Relaxed crystal structures

Y4GaS3 (I4/mmm), relaxed in r2SCAN:
{"group": "I4/mmm", "cell": {"a": 5.628, "c": 11.288}, "sites": [["Y", "4c", 0, 0.5, 0], ["Y", "4e", 0, 0, 0.2507], ["Ga", "2a", 0, 0, 0], ["S", "2b", 0, 0, 0.5], ["S", "4d", 0, 0.5, 0.25]]}

CaYS2 (R-3m), relaxed in r2SCAN:
{"group": "R-3m", "cell": {"a": 3.935, "c": 19.563}, "sites": [["Ca", "3a", 0, 0, 0], ["Y", "3b", 0, 0, 0.5], ["S", "6c", 0, 0, 0.2485]]}

LaYS2 (R-3m), relaxed in r2SCAN:
{"group": "R-3m", "cell": {"a": 3.994, "c": 20.165}, "sites": [["La", "3a", 0, 0, 0], ["Y", "3b", 0, 0, 0.5], ["S", "6c", 0, 0, 0.2428]]}

SrYS2 (R-3m), relaxed in r2SCAN:
{"group": "R-3m", "cell": {"a": 4.032, "c": 20.263}, "sites": [["Sr", "3a", 0, 0, 0], ["Y", "3b", 0, 0, 0.5], ["S", "6c", 0, 0, 0.2432]]}

BaYS2 (R-3m), relaxed in r2SCAN:
{"group": "R-3m", "cell": {"a": 4.104, "c": 21.331}, "sites": [["Ba", "3a", 0, 0, 0], ["Y", "3b", 0, 0, 0.5], ["S", "6c", 0, 0, 0.2367]]}

CaY2S3 (I4/mmm), relaxed in r2SCAN:
{"group": "I4/mmm", "cell": {"a": 3.926, "c": 16.776}, "sites": [["Ca", "2a", 0, 0, 0], ["Y", "4e", 0, 0, 0.3305], ["S", "2b", 0, 0, 0.5], ["S", "4e", 0, 0, 0.1658]]}

SrY4S5 (I4/mmm), relaxed in r2SCAN:
{"group": "I4/mmm", "cell": {"a": 3.97, "c": 28.086}, "sites": [["Sr", "2a", 0, 0, 0], ["Y", "4e", 0, 0, 0.2017], ["Y", "4e", 0, 0, 0.3975], ["S", "2b", 0, 0, 0.5], ["S", "4e", 0, 0, 0.1034], ["S", "4e", 0, 0, 0.2998]]}

RaYS2 (R-3m), relaxed in r2SCAN:
{"group": "R-3m", "cell": {"a": 4.137, "c": 21.93}, "sites": [["Ra", "3a", 0, 0, 0], ["Y", "3b", 0, 0, 0.5], ["S", "6c", 0, 0, 0.2342]]}

BaYS2 (Fd-3m), relaxed in r2SCAN:
{"group": "Fd-3m", "origin": 2, "cell": {"a": 11.85}, "sites": [["Ba", "16c", 0, 0, 0], ["Y", "16d", 0.5, 0.5, 0.5], ["S", "32e", 0.2631, 0.2631, 0.2631]]}

CaYS2 (P4/nmm), relaxed in r2SCAN:
{"group": "P4/nmm", "origin": 2, "cell": {"a": 3.945, "c": 11.249}, "sites": [["Ca", "2c", 0.25, 0.25, 0.1257], ["Y", "2c", 0.25, 0.25, 0.6198], ["S", "2c", 0.25, 0.25, 0.3737], ["S", "2c", 0.25, 0.25, 0.8712]]}

BaYS2 (R-3m), relaxed in r2SCAN:
{"group": "R-3m", "cell": {"a": 4.138, "c": 42.233}, "sites": [["S", "3a", 0, 0, 0], ["Y", "6c", 0, 0, 0.3689], ["S", "6c", 0, 0, 0.2623], ["Ba", "6c", 0, 0, 0.1204], ["S", "3b", 0, 0, 0.5]]}

BaYS2 (P63/mmc), relaxed in r2SCAN:
{"group": "P6_3/mmc", "cell": {"a": 4.083, "c": 14.359}, "sites": [["Y", "2a", 0, 0, 0], ["Ba", "2d", "1/3", "2/3", 0.75], ["S", "4f", "1/3", "2/3", 0.1049]]}
